Relaxed structures from a DFT study of randomly placed C atoms on N sites in TaN (P-6m2); 11.8 per 100 lattice sites, or 24% of the N sites

They can include metastable forms, forms that only their symmetry keeps from distorting, and reference structures, such as a clean host or a free molecule. Many lattices were held, and may come from another functional. Learned potentials proposed many of the starting structures, and made any amorphous part.

A periodic cell (24 C, 78 N and 102 Ta atoms), relaxed in PBEsol with the lattice free:
204
Lattice="8.839 0.0004 -8.5889 5.893 10.2073 5.7259 7.3648 -7.6542 8.5881" pbc="T T T"
Ta 5.905 0.006 -5.721
Ta 8.848 -0.001 -5.725
Ta 10.312 2.544 -5.719
Ta 11.784 5.101 -5.718
N 8.857 -1.697 -4.297
N 11.785 -1.698 -4.289
N 7.381 0.84 -4.295
N 10.313 0.836 -4.292
C 8.836 3.386 -4.3
C 11.783 3.388 -4.297
Ta 13.258 -2.553 -2.859
Ta 10.322 -2.547 -2.861
Ta 5.903 0.002 -2.868
Ta 8.852 -0.001 -2.862
Ta 11.79 -0.006 -2.863
Ta 7.371 2.546 -2.866
Ta 10.312 2.544 -2.871
Ta 13.257 2.549 -2.867
Ta 11.79 5.099 -2.87
Ta 13.272 7.665 -2.868
N 13.257 -4.26 -1.432
N 5.896 -1.688 -1.437
N 8.861 -1.691 -1.439
N 11.783 -1.712 -1.436
C 14.725 -1.705 -1.433
N 4.428 0.842 -1.433
N 7.39 0.844 -1.434
N 10.314 0.831 -1.436
N 13.249 0.84 -1.443
N 5.907 3.399 -1.428
N 8.825 3.388 -1.432
N 11.79 3.395 -1.44
N 14.741 3.412 -1.437
C 10.314 5.948 -1.435
N 13.286 5.967 -1.431
N 11.813 8.526 -1.435
N 14.747 8.513 -1.426
Ta 11.799 -5.099 0
Ta 14.736 -5.103 0
Ta 7.371 -2.556 0.003
Ta 10.317 -2.556 0.001
Ta 13.262 -2.552 -0.004
Ta 16.2 -2.556 -0.006
Ta 0.004 0.005 0
Ta 2.947 0.001 0.002
Ta 5.891 -0.003 0.01
Ta 8.846 -0.003 0.001
Ta 11.786 -0.011 0.006
Ta 14.725 -0.006 -0.001
Ta 7.368 2.546 0.006
Ta 10.308 2.547 0.01
Ta 13.258 2.548 0.014
Ta 4.413 2.552 -0.003
Ta 16.204 2.559 0.006
Ta 8.837 5.101 0.006
Ta 11.787 5.109 0.003
Ta 14.745 5.113 0.006
Ta 10.32 7.666 -0.002
Ta 13.278 7.665 0
Ta 16.212 7.662 0.001
N 14.746 -6.802 1.424
N 10.323 -4.255 1.425
N 13.271 -4.258 1.422
N 16.194 -4.257 1.422
N 2.929 -1.709 1.436
C 5.89 -1.699 1.433
N 8.86 -1.697 1.427
N 11.777 -1.703 1.427
N 14.729 -1.716 1.422
N 17.663 -1.697 1.417
N 1.469 0.834 1.428
C 4.41 0.848 1.432
N 7.368 0.844 1.429
N 10.306 0.829 1.428
C 13.241 0.837 1.428
N 16.214 0.846 1.422
N 2.946 3.409 1.422
N 5.885 3.41 1.429
C 8.825 3.382 1.435
C 11.778 3.388 1.43
C 14.739 3.411 1.426
N 17.689 3.418 1.43
N 7.346 5.955 1.434
C 10.312 5.964 1.43
N 13.284 5.985 1.424
N 16.219 5.973 1.431
C 8.827 8.511 1.439
N 11.823 8.516 1.428
Ta 13.256 2.548 2.847
Ta 8.833 -5.101 2.855
Ta 11.792 -5.106 2.867
Ta 14.735 -5.105 2.868
Ta 4.417 -2.552 2.857
Ta 7.362 -2.558 2.857
Ta 10.309 -2.552 2.867
Ta 13.262 -2.553 2.868
Ta 16.198 -2.559 2.872
Ta 2.95 -0.004 2.858
Ta 5.885 -0.009 2.852
Ta 8.839 -0.006 2.868
Ta 11.779 -0.008 2.858
Ta 14.725 -0.001 2.866
Ta 17.674 0.008 2.862
Ta 7.362 2.547 2.857
Ta 10.304 2.548 2.854
Ta 4.415 2.551 2.862
Ta 16.211 2.559 2.863
Ta 19.155 2.56 2.86
Ta 5.885 5.105 2.869
Ta 8.837 5.103 2.86
Ta 11.781 5.106 2.863
Ta 14.743 5.115 2.864
Ta 17.686 5.109 2.864
Ta 7.364 7.663 2.853
Ta 10.316 7.662 2.857
Ta 13.274 7.659 2.868
C 11.797 -6.801 4.29
N 7.35 -4.266 4.297
N 13.251 -4.253 4.288
N 10.318 -4.249 4.288
N 5.872 -1.71 4.301
C 8.841 -1.695 4.292
N 11.787 -1.71 4.294
C 14.713 -1.706 4.29
N 17.68 -1.7 4.281
N 4.413 0.839 4.3
N 7.374 0.857 4.302
N 10.307 0.853 4.307
N 13.231 0.852 4.303
C 16.197 0.869 4.29
N 19.166 0.879 4.299
N 5.906 3.399 4.302
N 8.826 3.393 4.311
N 11.773 3.386 4.313
N 14.733 3.409 4.3
N 17.69 3.424 4.297
N 20.627 3.411 4.303
C 10.296 5.95 4.304
C 4.426 5.963 4.297
N 7.356 5.951 4.311
C 13.271 5.955 4.291
N 16.232 5.961 4.293
N 5.899 8.531 4.311
N 8.833 8.518 4.306
Ta 5.89 -5.101 5.725
Ta 8.837 -5.1 5.728
Ta 11.784 -5.109 5.722
Ta 7.361 -2.554 5.724
Ta 13.253 -2.555 5.72
Ta 16.195 -2.554 5.719
Ta 10.307 -2.55 5.723
Ta 5.889 -0.008 5.729
Ta 8.832 0.001 5.721
Ta 11.774 0.004 5.727
Ta 14.719 0.008 5.72
Ta 17.675 0.01 5.729
Ta 7.364 2.553 5.727
Ta 10.303 2.551 5.727
Ta 13.249 2.554 5.725
Ta 16.206 2.557 5.725
Ta 19.16 2.564 5.726
Ta 5.892 5.11 5.722
Ta 8.833 5.106 5.722
Ta 11.78 5.103 5.721
Ta 14.733 5.106 5.724
Ta 7.365 7.659 5.725
Ta 10.309 7.654 5.723
N 7.355 0.866 7.149
N 13.229 0.867 7.15
C 16.203 0.866 7.148
N 17.703 3.418 7.149
N 8.826 -6.8 7.163
N 7.361 -4.267 7.158
C 10.298 -4.258 7.156
N 8.842 -1.697 7.159
N 11.78 -1.691 7.156
N 14.697 -1.72 7.158
N 10.304 0.859 7.152
N 8.834 3.406 7.159
N 11.771 3.389 7.157
N 14.719 3.406 7.154
C 13.266 5.946 7.163
N 7.374 5.97 7.166
N 10.29 5.952 7.171
Ta 8.839 -5.106 8.583
Ta 10.306 -2.552 8.583
Ta 13.249 -2.555 8.588
Ta 8.832 0.004 8.593
Ta 11.775 0.009 8.598
Ta 14.725 0.005 8.594
Ta 10.309 2.554 8.595
Ta 13.247 2.554 8.593
Ta 16.201 2.554 8.592
Ta 8.837 5.109 8.59
Ta 11.782 5.107 8.583
N 11.79 -1.714 10.014
C 10.297 0.861 10.015
C 13.255 0.859 10.021
N 11.784 3.419 10.025
N 14.713 3.414 10.022
N 10.312 5.95 10.026
Ta 11.785 0.014 11.446
Ta 13.254 2.558 11.446
Ta 16.202 2.558 11.44

A periodic cell (24 C, 78 N and 102 Ta atoms), relaxed in PBEsol with the lattice free:
204
Lattice="5.893 -10.2046 2.8621 5.8934 -0.0006 -11.4517 10.3128 7.6539 5.726" pbc="T T T"
N 7.362 0.865 -10.027
Ta 10.308 -7.651 -8.591
Ta 8.846 -5.102 -8.586
Ta 7.381 -2.552 -8.579
Ta 10.322 -2.554 -8.585
Ta 5.893 0.013 -8.585
Ta 8.848 0.001 -8.575
Ta 10.309 2.558 -8.582
N 8.846 -6.814 -7.158
N 11.773 -6.804 -7.163
C 7.388 -4.253 -7.158
N 10.33 -4.264 -7.158
N 13.245 -4.266 -7.162
N 5.9 -1.684 -7.157
C 8.853 -1.706 -7.157
N 11.804 -1.716 -7.165
N 13.261 0.824 -7.165
C 7.357 0.861 -7.158
C 10.324 0.851 -7.157
C 11.766 3.413 -7.151
Ta 10.31 -7.656 -5.726
Ta 13.245 -7.65 -5.722
Ta 8.846 -5.105 -5.731
Ta 11.782 -5.107 -5.726
Ta 14.724 -5.099 -5.731
Ta 7.377 -2.554 -5.737
Ta 10.313 -2.56 -5.73
Ta 13.262 -2.56 -5.721
Ta 16.199 -2.559 -5.726
Ta 5.9 0.01 -5.733
Ta 8.845 0.001 -5.74
Ta 11.79 -0.01 -5.724
Ta 14.73 -0.01 -5.714
Ta 10.307 2.556 -5.734
Ta 13.256 2.561 -5.726
Ta 16.216 2.557 -5.732
Ta 14.736 5.116 -5.73
N 10.302 -9.353 -4.306
N 8.847 -6.817 -4.306
N 11.776 -6.796 -4.305
N 14.714 -6.785 -4.287
N 7.384 -4.251 -4.287
N 10.32 -4.259 -4.298
N 13.244 -4.257 -4.296
N 16.191 -4.251 -4.283
N 19.141 -4.226 -4.288
N 5.907 -1.691 -4.285
N 8.849 -1.714 -4.284
N 11.776 -1.72 -4.293
C 14.729 -1.717 -4.291
N 17.688 -1.711 -4.285
N 10.313 0.85 -4.283
C 13.26 0.845 -4.292
N 16.228 0.83 -4.289
N 19.149 0.836 -4.287
N 4.435 0.851 -4.3
N 7.363 0.867 -4.29
N 8.827 3.405 -4.291
N 11.769 3.422 -4.289
C 14.74 3.426 -4.288
N 17.704 3.4 -4.29
N 13.246 5.982 -4.291
N 16.217 5.977 -4.292
Ta 8.835 -10.197 -2.859
Ta 7.372 -7.659 -2.853
Ta 10.31 -7.654 -2.86
Ta 13.256 -7.65 -2.869
Ta 5.897 -5.097 -2.871
Ta 8.847 -5.105 -2.855
Ta 11.778 -5.105 -2.858
Ta 14.725 -5.097 -2.863
Ta 17.668 -5.096 -2.867
Ta 7.374 -2.554 -2.865
Ta 10.312 -2.557 -2.856
Ta 13.253 -2.56 -2.867
Ta 16.197 -2.555 -2.866
Ta 4.437 -2.544 -2.871
Ta 19.15 -2.542 -2.863
Ta 2.953 0.008 -2.864
Ta 5.9 0.005 -2.86
Ta 8.845 0.006 -2.858
Ta 11.787 -0.003 -2.861
Ta 14.732 -0.011 -2.873
Ta 17.682 -0.008 -2.863
Ta 7.362 2.551 -2.862
Ta 10.304 2.556 -2.858
Ta 13.261 2.559 -2.868
Ta 16.214 2.551 -2.859
Ta 11.777 5.113 -2.857
Ta 14.737 5.11 -2.863
N 5.889 -6.794 -1.424
C 8.833 -6.804 -1.437
N 11.795 -6.811 -1.434
N 13.258 -4.26 -1.432
N 16.187 -4.253 -1.431
N 4.448 -4.24 -1.423
N 7.359 -4.241 -1.427
C 10.314 -4.249 -1.431
N 2.959 -1.701 -1.427
N 5.914 -1.707 -1.43
N 8.834 -1.706 -1.434
N 11.793 -1.716 -1.429
N 14.719 -1.72 -1.427
N 17.68 -1.698 -1.431
N 20.615 -1.69 -1.433
C 4.427 0.846 -1.431
N 7.363 0.849 -1.44
N 13.268 0.83 -1.431
N 16.219 0.828 -1.427
C 10.305 0.861 -1.436
N 8.82 3.413 -1.439
N 11.774 3.417 -1.436
C 14.738 3.405 -1.432
N 13.251 5.966 -1.437
Ta 7.368 -7.651 -0.011
Ta 10.312 -7.653 -0.001
Ta 5.893 -5.098 -0.003
Ta 8.837 -5.101 -0.009
Ta 11.779 -5.104 -0.004
Ta 14.726 -5.1 0.005
Ta 7.366 -2.556 -0.001
Ta 10.311 -2.56 -0.004
Ta 13.258 -2.564 0.001
Ta 16.2 -2.556 0.005
Ta 4.433 -2.547 -0.003
Ta 19.142 -2.544 0
Ta 2.954 0.001 -0.006
Ta 5.891 0.001 -0.007
Ta 8.842 -0.001 0
Ta 11.785 -0.009 0.006
Ta 14.731 -0.006 0.005
Ta 17.685 -0.003 0
Ta 4.421 2.55 0
Ta 16.212 2.55 -0.005
Ta 7.363 2.551 0.006
Ta 10.306 2.557 0.001
Ta 13.26 2.551 0.004
Ta 11.785 5.116 -0.006
Ta 14.742 5.103 -0.001
N 7.365 -9.346 1.44
N 5.885 -6.794 1.441
N 8.838 -6.801 1.436
N 11.785 -6.8 1.426
N 10.306 -4.258 1.43
C 16.201 -4.253 1.428
N 4.435 -4.248 1.43
N 7.352 -4.248 1.433
N 13.252 -4.248 1.429
N 2.976 -1.707 1.424
N 5.899 -1.708 1.426
N 8.823 -1.724 1.435
N 11.792 -1.736 1.432
N 14.728 -1.707 1.426
N 17.682 -1.699 1.42
N 4.428 0.842 1.42
N 7.366 0.842 1.427
C 10.3 0.84 1.429
C 13.268 0.834 1.429
N 16.221 0.838 1.427
C 5.903 3.4 1.424
N 8.845 3.414 1.42
N 11.774 3.424 1.421
C 14.749 3.421 1.435
N 10.305 5.952 1.425
N 13.277 5.968 1.426
Ta 5.894 -10.194 2.858
Ta 7.361 -7.652 2.86
Ta 5.891 -5.106 2.86
Ta 8.831 -5.108 2.866
Ta 11.778 -5.103 2.873
Ta 14.727 -5.094 2.86
Ta 7.366 -2.563 2.863
Ta 10.303 -2.566 2.868
Ta 13.253 -2.555 2.865
Ta 16.202 -2.558 2.863
Ta 5.894 -0.004 2.868
Ta 8.839 -0.011 2.858
Ta 11.787 -0.009 2.86
Ta 14.729 -0.002 2.863
Ta 7.363 2.548 2.868
Ta 10.318 2.555 2.868
Ta 13.274 2.552 2.861
Ta 8.84 5.105 2.875
Ta 11.79 5.112 2.871
N 8.81 -6.807 4.287
C 10.292 -4.254 4.289
N 13.26 -4.233 4.29
N 8.83 -1.712 4.287
N 11.78 -1.711 4.299
N 14.714 -1.716 4.301
C 17.68 -1.702 4.291
N 10.307 0.832 4.296
C 13.27 0.841 4.307
C 8.842 3.402 4.29
C 11.805 3.414 4.297
C 10.324 5.973 4.295
Ta 11.779 -5.1 5.722
Ta 13.254 -2.546 5.727
Ta 16.201 -2.547 5.725
Ta 11.794 -0.006 5.72
Ta 14.727 0.001 5.719
Ta 13.273 2.55 5.715
Ta 11.794 5.105 5.715
N 14.721 -1.688 7.166

A periodic cell (24 C, 78 N and 102 Ta atoms), relaxed in PBEsol with the lattice free:
204
Lattice="-7.3668 7.661 5.7271 -10.3102 -7.6573 -2.8643 1.4752 -7.6592 11.4541" pbc="T T T"
C -8.825 -6.801 -1.438
Ta -10.313 -7.668 0.006
Ta -11.786 -5.107 0.008
Ta -8.828 -5.114 0.002
Ta -5.887 -5.105 -0.001
Ta -7.346 -2.551 0.007
Ta -4.413 -2.561 0.003
Ta -0.01 0.002 0.013
C -10.316 -9.386 1.434
C -11.796 -6.807 1.44
C -8.824 -6.804 1.436
C -13.263 -4.26 1.434
N -10.301 -4.251 1.438
N -7.351 -4.253 1.429
N -4.402 -4.261 1.428
N -14.763 -1.69 1.432
C -11.775 -1.704 1.437
N -8.824 -1.706 1.434
C -5.881 -1.708 1.429
N -2.94 -1.718 1.423
C -1.496 0.847 1.42
N -4.421 0.862 1.42
Ta -8.841 -10.219 2.865
Ta -10.312 -7.667 2.852
Ta -7.36 -7.652 2.864
Ta -11.792 -5.106 2.854
Ta -8.828 -5.106 2.866
Ta -5.885 -5.101 2.869
Ta -13.263 -2.551 2.858
Ta -4.417 -2.561 2.858
Ta -1.473 -2.566 2.868
Ta -10.316 -2.549 2.864
Ta -7.353 -2.548 2.863
Ta -14.733 0.011 2.864
Ta -11.783 0.011 2.856
Ta -8.835 0.007 2.865
Ta -5.894 0.002 2.861
Ta -2.946 -0.005 2.864
Ta -7.369 2.559 2.869
Ta -4.421 2.553 2.875
N -8.865 -11.935 4.294
N -10.326 -9.382 4.298
C -7.369 -9.344 4.3
N -11.805 -6.809 4.303
N -8.829 -6.801 4.302
N -5.874 -6.799 4.291
N -13.279 -4.262 4.309
N -10.314 -4.256 4.304
C -7.349 -4.253 4.296
N -4.401 -4.258 4.291
N -1.471 -4.271 4.289
N -14.742 -1.712 4.3
C -11.784 -1.698 4.307
N -8.837 -1.686 4.298
N -5.868 -1.697 4.297
N -2.954 -1.717 4.302
C -7.373 0.847 4.297
N -4.419 0.836 4.301
N -13.251 0.873 4.302
N -10.308 0.872 4.301
N -11.778 3.404 4.295
N -8.852 3.415 4.294
C -5.905 3.414 4.294
Ta -8.842 -10.22 5.729
Ta -5.899 -10.207 5.716
Ta -10.318 -7.665 5.738
Ta -7.365 -7.652 5.724
Ta -4.412 -7.656 5.731
Ta -14.738 -5.11 5.725
Ta -11.801 -5.103 5.733
Ta -8.834 -5.097 5.728
Ta -5.882 -5.1 5.727
Ta -2.936 -5.11 5.73
Ta -16.21 -2.561 5.732
Ta -13.26 -2.553 5.722
Ta -4.416 -2.555 5.725
Ta -1.474 -2.561 5.723
Ta -10.312 -2.546 5.72
Ta -7.354 -2.549 5.724
Ta -14.727 0.001 5.727
Ta -11.782 0.004 5.72
Ta -8.84 0.005 5.718
Ta -5.892 0.004 5.72
Ta -2.946 -0.004 5.722
Ta -4.429 2.549 5.716
Ta -10.309 2.556 5.724
Ta -7.371 2.551 5.716
Ta -8.842 5.104 5.726
Ta -5.904 5.102 5.722
C -11.802 -6.803 7.144
N -8.831 -6.805 7.148
N -13.282 -4.248 7.148
N -7.379 5.928 7.15
N -8.838 -11.931 7.155
C -10.311 -9.378 7.152
N -7.354 -9.368 7.16
N -4.416 -9.367 7.164
N -5.878 -6.814 7.154
C -2.934 -6.806 7.152
N -1.462 -4.261 7.157
N -10.323 -4.232 7.151
C -7.353 -4.241 7.155
N -4.394 -4.24 7.157
N -14.731 -1.71 7.156
N -11.783 -1.688 7.156
N -8.831 -1.683 7.165
N -5.878 -1.691 7.165
N -2.947 -1.706 7.158
N -7.362 0.848 7.167
N -13.241 0.856 7.16
N -10.304 0.86 7.165
N -4.428 0.852 7.169
N -8.845 3.399 7.161
N -5.903 3.4 7.168
Ta -10.312 -12.768 8.598
Ta -7.363 -12.77 8.597
Ta -11.785 -10.216 8.593
Ta -8.835 -10.219 8.593
Ta -5.882 -10.212 8.59
Ta -13.267 -7.659 8.59
Ta -10.317 -7.666 8.596
Ta -7.354 -7.656 8.602
Ta -4.406 -7.662 8.589
Ta -1.467 -7.66 8.586
Ta -14.742 -5.106 8.595
Ta -11.798 -5.101 8.601
Ta -8.827 -5.094 8.592
Ta -5.88 -5.101 8.589
Ta -2.94 -5.111 8.585
Ta -0.007 -5.114 8.593
Ta -1.474 -2.558 8.597
Ta -13.265 -2.543 8.601
Ta -10.305 -2.541 8.592
Ta -7.359 -2.544 8.582
Ta -4.417 -2.549 8.589
Ta -11.779 0.008 8.589
Ta -8.834 0.007 8.587
Ta -5.893 0.004 8.588
Ta -2.951 0 8.595
Ta -10.306 2.549 8.589
Ta -7.366 2.551 8.588
N -8.829 -11.911 10.015
N -5.876 -11.907 10.022
N -13.282 -9.369 10.016
C -10.307 -9.385 10.022
N -7.338 -9.363 10.022
N -4.397 -9.372 10.018
N -14.764 -6.807 10.021
C -11.812 -6.81 10.024
C -8.805 -6.795 10.025
C -5.877 -6.802 10.022
N -2.926 -6.806 10.019
N -0.002 -6.804 10.016
N -1.478 -4.272 10.017
C -13.285 -4.247 10.022
C -10.293 -4.224 10.023
N -7.344 -4.226 10.027
N -4.41 -4.238 10.025
N -11.77 -1.681 10.018
N -8.835 -1.687 10.019
N -5.886 -1.695 10.023
N -2.965 -1.713 10.015
N -4.44 0.846 10.016
N -10.304 0.853 10.014
N -7.364 0.855 10.017
N -5.897 3.391 10.016
Ta -10.31 -7.652 11.449
Ta -7.345 -7.651 11.443
Ta -11.79 -5.095 11.443
Ta -8.824 -5.091 11.441
Ta -5.882 -5.098 11.448
Ta -10.304 -2.541 11.447
Ta -11.79 -10.207 11.461
Ta -8.837 -10.208 11.456
Ta -4.408 -7.656 11.453
Ta -1.472 -7.661 11.459
Ta -13.27 -7.647 11.455
Ta -14.742 -5.105 11.451
Ta -2.943 -5.107 11.454
Ta -4.423 -2.553 11.454
Ta -7.361 -2.544 11.45
Ta -8.836 0.003 11.455
Ta -5.9 0 11.453
Ta -7.371 2.547 11.453
N -14.75 -6.804 12.883
C -11.801 -6.791 12.896
N -8.813 -6.778 12.899
N -5.88 -6.791 12.886
N -1.484 -4.26 12.874
N -13.271 -4.24 12.898
N -10.3 -4.23 12.9
N -7.363 -4.234 12.888
N -4.41 -4.245 12.875
N -8.823 -1.703 12.887
N -5.901 -1.697 12.88
N -7.36 0.847 12.883
Ta -11.785 -5.096 14.31
Ta -8.836 -5.094 14.313
Ta -10.303 -2.55 14.317
Ta -7.365 -2.551 14.316
Ta -4.429 -2.553 14.323
Ta -5.904 0.001 14.321
N -8.833 -1.706 15.744
N -5.904 -1.7 15.742
